Relaxed surfaces of ScNiIn (Pmma)

Miller indices refer to the conventional cell with roughly a = 13.0 Å, b = 3.3 Å, c = 7.5 Å. A slab's termination, or an adsorbate's site, needn't be the most stable one. Unless it was free, the lattice is the bulk crystal's, which may come from another functional.

A (001) slab (12 In, 12 Ni and 12 Sc atoms), relaxed in RPBE:
36
Lattice="3.4158 0 0 0 13.0777 0 0 0 30.9471" pbc="T T F"
Ni 0 3.269 7.87
In 1.708 1.338 8.415
In 1.708 5.201 8.415
Sc 0 7.149 10.216
Sc 0 12.467 10.216
In 1.708 9.808 10.25
Sc 0 3.269 10.401
Ni 1.708 1.169 11.232
Ni 1.708 5.37 11.232
Ni 1.708 7.754 12.183
Ni 1.708 11.862 12.183
Sc 0 9.808 12.935
In 1.708 3.269 13.015
Sc 0 0.626 13.26
Sc 0 5.913 13.26
In 1.708 8.001 14.945
In 1.708 11.615 14.945
Ni 0 3.269 15.06
Ni 0 9.808 15.887
In 1.708 1.463 16.002
In 1.708 5.076 16.002
Sc 0 7.165 17.687
Sc 0 12.452 17.687
In 1.708 9.808 17.932
Sc 0 3.269 18.013
Ni 1.708 1.216 18.764
Ni 1.708 5.323 18.764
Ni 1.708 7.707 19.715
Ni 1.708 11.909 19.715
Sc 0 9.808 20.546
Sc 0 0.61 20.731
In 1.708 3.269 20.697
Sc 0 5.929 20.731
In 1.708 7.876 22.533
In 1.708 11.74 22.533
Ni 0 9.808 23.077

A (001) slab with H added as an adsorbate (1 H, 24 In, 24 Ni and 24 Sc atoms), relaxed in RPBE with the first 36 atoms held:
73
Lattice="6.8316 0 0 0 13.0777 0 0 0 30.9471" pbc="T T F"
Ni 0 3.269 6.62
Ni 3.416 3.269 6.62
In 1.708 1.338 7.165
In 5.124 1.338 7.165
In 1.708 5.201 7.165
In 5.124 5.201 7.165
Sc 0 7.149 8.966
Sc 3.416 7.149 8.966
In 1.708 9.808 9
In 5.124 9.808 9
Sc 0 12.467 8.966
Sc 3.416 12.467 8.966
Sc 0 3.269 9.151
Sc 3.416 3.269 9.151
Ni 1.708 1.169 9.982
Ni 5.124 1.169 9.982
Ni 1.708 5.37 9.982
Ni 5.124 5.37 9.982
Ni 1.708 7.754 10.933
Ni 5.124 7.754 10.933
Ni 1.708 11.862 10.933
Ni 5.124 11.862 10.933
Sc 0 9.808 11.685
Sc 3.416 9.808 11.685
In 1.708 3.269 11.765
In 5.124 3.269 11.765
Sc 0 0.626 12.01
Sc 3.416 0.626 12.01
Sc 0 5.913 12.01
Sc 3.416 5.913 12.01
In 1.708 8.001 13.695
In 5.124 8.001 13.695
In 1.708 11.615 13.695
In 5.124 11.615 13.695
Ni 0 3.269 13.81
Ni 3.416 3.269 13.81
Ni 0.002 9.807 14.649
Ni 3.414 9.807 14.649
In 1.708 1.461 14.766
In 5.124 1.461 14.758
In 1.708 5.076 14.762
In 5.124 5.076 14.76
Sc 0.004 7.168 16.444
Sc 3.412 7.168 16.444
Sc 0 12.464 16.455
Sc 3.416 12.464 16.455
In 1.708 9.825 16.695
In 5.124 9.808 16.687
Sc 3.419 3.262 16.771
Sc 6.828 3.262 16.771
Ni 1.708 1.228 17.543
Ni 5.124 1.213 17.521
Ni 1.708 5.32 17.518
Ni 5.124 5.35 17.514
Ni 1.708 7.716 18.461
Ni 5.124 7.734 18.509
Ni 1.708 11.938 18.478
Ni 5.124 11.88 18.456
Sc 0.022 9.833 19.308
Sc 3.394 9.833 19.308
In 5.124 3.303 19.418
In 1.708 3.271 19.458
Sc 0.001 5.938 19.487
Sc 3.415 5.938 19.487
Sc 3.497 0.625 19.563
Sc 6.75 0.625 19.563
H 5.124 0.726 20.936
In 1.708 7.789 21.294
In 5.124 7.966 21.296
In 5.124 11.598 21.296
In 1.708 11.843 21.293
Ni 0.174 9.815 21.837
Ni 3.242 9.815 21.837

A (001) slab with H added as an adsorbate (1 H, 24 In, 24 Ni and 24 Sc atoms), relaxed in RPBE with the first 36 atoms held:
73
Lattice="6.8316 0 0 0 13.0777 0 0 0 30.9471" pbc="T T F"
Ni 0 3.269 6.62
Ni 3.416 3.269 6.62
In 1.708 1.338 7.165
In 5.124 1.338 7.165
In 1.708 5.201 7.165
In 5.124 5.201 7.165
Sc 0 7.149 8.966
Sc 3.416 7.149 8.966
In 1.708 9.808 9
In 5.124 9.808 9
Sc 0 12.467 8.966
Sc 3.416 12.467 8.966
Sc 0 3.269 9.151
Sc 3.416 3.269 9.151
Ni 1.708 1.169 9.982
Ni 5.124 1.169 9.982
Ni 1.708 5.37 9.982
Ni 5.124 5.37 9.982
Ni 1.708 7.754 10.933
Ni 5.124 7.754 10.933
Ni 1.708 11.862 10.933
Ni 5.124 11.862 10.933
Sc 0 9.808 11.685
Sc 3.416 9.808 11.685
In 1.708 3.269 11.765
In 5.124 3.269 11.765
Sc 0 0.626 12.01
Sc 3.416 0.626 12.01
Sc 0 5.913 12.01
Sc 3.416 5.913 12.01
In 1.708 8.001 13.695
In 5.124 8.001 13.695
In 1.708 11.615 13.695
In 5.124 11.615 13.695
Ni 0 3.269 13.81
Ni 3.416 3.269 13.81
Ni 0 9.806 14.653
Ni 3.416 9.81 14.66
In 1.713 1.461 14.755
In 5.119 1.461 14.755
In 1.703 5.08 14.76
In 5.129 5.08 14.76
Sc 0 12.463 16.419
Sc 0 7.164 16.46
Sc 3.416 7.167 16.451
Sc 3.416 12.436 16.452
In 1.705 9.802 16.704
In 5.126 9.802 16.704
Sc 0 3.257 16.777
Sc 3.416 3.278 16.751
Ni 1.74 1.213 17.513
Ni 5.091 1.213 17.513
Ni 1.709 5.321 17.518
Ni 5.123 5.321 17.518
Ni 1.744 7.711 18.508
Ni 5.088 7.711 18.508
Ni 1.636 11.909 18.471
Ni 5.196 11.909 18.471
Sc 0 9.741 19.292
Sc 3.416 9.954 19.3
Sc 3.416 0.555 19.515
Sc 0 0.664 19.463
In 1.731 3.259 19.452
In 5.101 3.259 19.452
Sc 0 5.915 19.465
Sc 3.416 5.889 19.493
In 1.858 7.905 21.284
In 4.974 7.905 21.284
In 1.587 11.735 21.287
In 5.245 11.735 21.287
Ni 3.416 9.977 21.844
Ni 0 9.654 21.928
H 0 8.182 22.488

A (001) slab (24 In, 24 Ni and 24 Sc atoms), relaxed in RPBE with the first 36 atoms held:
72
Lattice="6.8316 0 0 0 13.0777 0 0 0 30.9471" pbc="T T F"
Ni 0 3.269 6.62
Ni 3.416 3.269 6.62
In 1.708 1.338 7.165
In 5.124 1.338 7.165
In 1.708 5.201 7.165
In 5.124 5.201 7.165
Sc 0 7.149 8.966
Sc 3.416 7.149 8.966
In 1.708 9.808 9
In 5.124 9.808 9
Sc 0 12.467 8.966
Sc 3.416 12.467 8.966
Sc 0 3.269 9.151
Sc 3.416 3.269 9.151
Ni 1.708 1.169 9.982
Ni 5.124 1.169 9.982
Ni 1.708 5.37 9.982
Ni 5.124 5.37 9.982
Ni 1.708 7.754 10.933
Ni 5.124 7.754 10.933
Ni 1.708 11.862 10.933
Ni 5.124 11.862 10.933
Sc 0 9.808 11.685
Sc 3.416 9.808 11.685
In 1.708 3.269 11.765
In 5.124 3.269 11.765
Sc 0 0.626 12.01
Sc 3.416 0.626 12.01
Sc 0 5.913 12.01
Sc 3.416 5.913 12.01
In 1.708 8.001 13.695
In 5.124 8.001 13.695
In 1.708 11.615 13.695
In 5.124 11.615 13.695
Ni 0 3.269 13.81
Ni 3.416 3.269 13.81
Ni 3.418 9.808 14.651
Ni 6.829 9.808 14.651
In 1.708 1.462 14.76
In 5.124 1.462 14.76
In 1.708 5.075 14.76
In 5.124 5.075 14.759
Sc 3.417 7.16 16.446
Sc 6.83 7.16 16.446
Sc 3.418 12.453 16.447
Sc 6.83 12.453 16.447
In 1.708 9.806 16.695
In 5.124 9.806 16.703
Sc 3.417 3.268 16.77
Sc 6.831 3.268 16.77
Ni 1.708 1.218 17.521
Ni 5.124 1.213 17.522
Ni 1.708 5.315 17.52
Ni 5.124 5.322 17.52
Ni 1.708 7.698 18.467
Ni 5.124 7.71 18.49
Ni 1.708 11.913 18.468
Ni 5.124 11.902 18.493
Sc 0.022 9.802 19.316
Sc 3.394 9.802 19.316
Sc 3.421 0.609 19.492
Sc 6.826 0.609 19.492
In 1.708 3.267 19.464
In 5.124 3.268 19.461
Sc 3.423 5.924 19.493
Sc 6.824 5.924 19.493
In 1.708 7.775 21.295
In 5.124 7.966 21.305
In 5.124 11.633 21.304
In 1.708 11.83 21.294
Ni 0.161 9.802 21.84
Ni 3.255 9.802 21.84

A (001) slab with CO added as an adsorbate (1 C, 24 In, 24 Ni, 1 O and 24 Sc atoms), relaxed in RPBE with the first 36 atoms held:
74
Lattice="6.8316 0 0 0 13.0777 0 0 0 30.9471" pbc="T T F"
Ni 0 3.269 6.62
Ni 3.416 3.269 6.62
In 1.708 1.338 7.165
In 5.124 1.338 7.165
In 1.708 5.201 7.165
In 5.124 5.201 7.165
Sc 0 7.149 8.966
Sc 3.416 7.149 8.966
In 1.708 9.808 9
In 5.124 9.808 9
Sc 0 12.467 8.966
Sc 3.416 12.467 8.966
Sc 0 3.269 9.151
Sc 3.416 3.269 9.151
Ni 1.708 1.169 9.982
Ni 5.124 1.169 9.982
Ni 1.708 5.37 9.982
Ni 5.124 5.37 9.982
Ni 1.708 7.754 10.933
Ni 5.124 7.754 10.933
Ni 1.708 11.862 10.933
Ni 5.124 11.862 10.933
Sc 0 9.808 11.685
Sc 3.416 9.808 11.685
In 1.708 3.269 11.765
In 5.124 3.269 11.765
Sc 0 0.626 12.01
Sc 3.416 0.626 12.01
Sc 0 5.913 12.01
Sc 3.416 5.913 12.01
In 1.708 8.001 13.695
In 5.124 8.001 13.695
In 1.708 11.615 13.695
In 5.124 11.615 13.695
Ni 0 3.269 13.81
Ni 3.416 3.269 13.81
Ni 0 9.808 14.644
Ni 3.415 9.808 14.64
In 1.706 1.467 14.764
In 5.125 1.467 14.764
In 1.706 5.072 14.764
In 5.125 5.072 14.764
Sc 0 7.158 16.442
Sc 3.416 7.153 16.441
Sc 0 12.459 16.442
Sc 3.416 12.463 16.441
In 1.721 9.808 16.681
In 5.11 9.808 16.68
Sc 0 3.269 16.793
Sc 3.416 3.269 16.77
Ni 1.72 1.217 17.53
Ni 5.112 1.219 17.53
Ni 1.72 5.321 17.53
Ni 5.112 5.32 17.53
Ni 1.698 7.713 18.471
Ni 5.134 7.711 18.468
Ni 1.698 11.904 18.471
Ni 5.134 11.905 18.468
Sc 6.829 9.808 19.222
Sc 3.418 9.808 19.313
Sc 0.001 0.617 19.488
Sc 3.415 0.577 19.512
In 1.728 3.269 19.474
In 5.104 3.269 19.474
Sc 0.001 5.922 19.488
Sc 3.415 5.962 19.512
In 5.177 7.933 21.28
In 1.656 7.959 21.285
In 1.656 11.658 21.285
In 5.177 11.684 21.28
Ni 3.44 9.808 21.84
Ni 6.809 9.808 22.22
C 6.823 9.809 24.01
O 0.005 9.81 25.17

A (001) slab with CO added as an adsorbate (1 C, 24 In, 24 Ni, 1 O and 24 Sc atoms), relaxed in RPBE with the first 36 atoms held:
74
Lattice="6.8316 0 0 0 13.0777 0 0 0 30.9471" pbc="T T F"
Ni 0 3.269 6.62
Ni 3.416 3.269 6.62
In 1.708 1.338 7.165
In 5.124 1.338 7.165
In 1.708 5.201 7.165
In 5.124 5.201 7.165
Sc 0 7.149 8.966
Sc 3.416 7.149 8.966
In 1.708 9.808 9
In 5.124 9.808 9
Sc 0 12.467 8.966
Sc 3.416 12.467 8.966
Sc 0 3.269 9.151
Sc 3.416 3.269 9.151
Ni 1.708 1.169 9.982
Ni 5.124 1.169 9.982
Ni 1.708 5.37 9.982
Ni 5.124 5.37 9.982
Ni 1.708 7.754 10.933
Ni 5.124 7.754 10.933
Ni 1.708 11.862 10.933
Ni 5.124 11.862 10.933
Sc 0 9.808 11.685
Sc 3.416 9.808 11.685
In 1.708 3.269 11.765
In 5.124 3.269 11.765
Sc 0 0.626 12.01
Sc 3.416 0.626 12.01
Sc 0 5.913 12.01
Sc 3.416 5.913 12.01
In 1.708 8.001 13.695
In 5.124 8.001 13.695
In 1.708 11.615 13.695
In 5.124 11.615 13.695
Ni 0 3.269 13.81
Ni 3.416 3.269 13.81
Ni 3.418 9.808 14.639
Ni 6.829 9.808 14.639
In 1.708 1.461 14.762
In 5.124 1.463 14.764
In 1.708 5.08 14.763
In 5.124 5.078 14.764
Sc 3.422 7.168 16.452
Sc 6.826 7.168 16.452
Sc 3.422 12.456 16.452
Sc 6.825 12.456 16.452
In 1.708 9.813 16.667
In 5.124 9.813 16.671
Sc 3.417 3.273 16.773
Sc 6.831 3.273 16.773
Ni 1.708 1.229 17.524
Ni 5.124 1.212 17.526
Ni 1.708 5.32 17.524
Ni 5.124 5.337 17.526
Ni 1.708 7.714 18.455
Ni 5.124 7.747 18.519
Ni 1.708 11.913 18.454
Ni 5.124 11.88 18.519
Sc 0.03 9.816 19.224
Sc 3.386 9.816 19.224
Sc 3.433 0.62 19.494
Sc 6.814 0.62 19.494
In 1.708 3.276 19.467
In 5.124 3.276 19.457
Sc 3.432 5.932 19.495
Sc 6.815 5.932 19.495
In 1.708 7.699 21.258
In 5.124 8.167 21.345
In 5.124 11.467 21.347
In 1.708 11.935 21.257
Ni 0.41 9.816 22.086
Ni 3.005 9.816 22.086
C 1.708 9.838 23.485
O 1.708 9.852 24.665
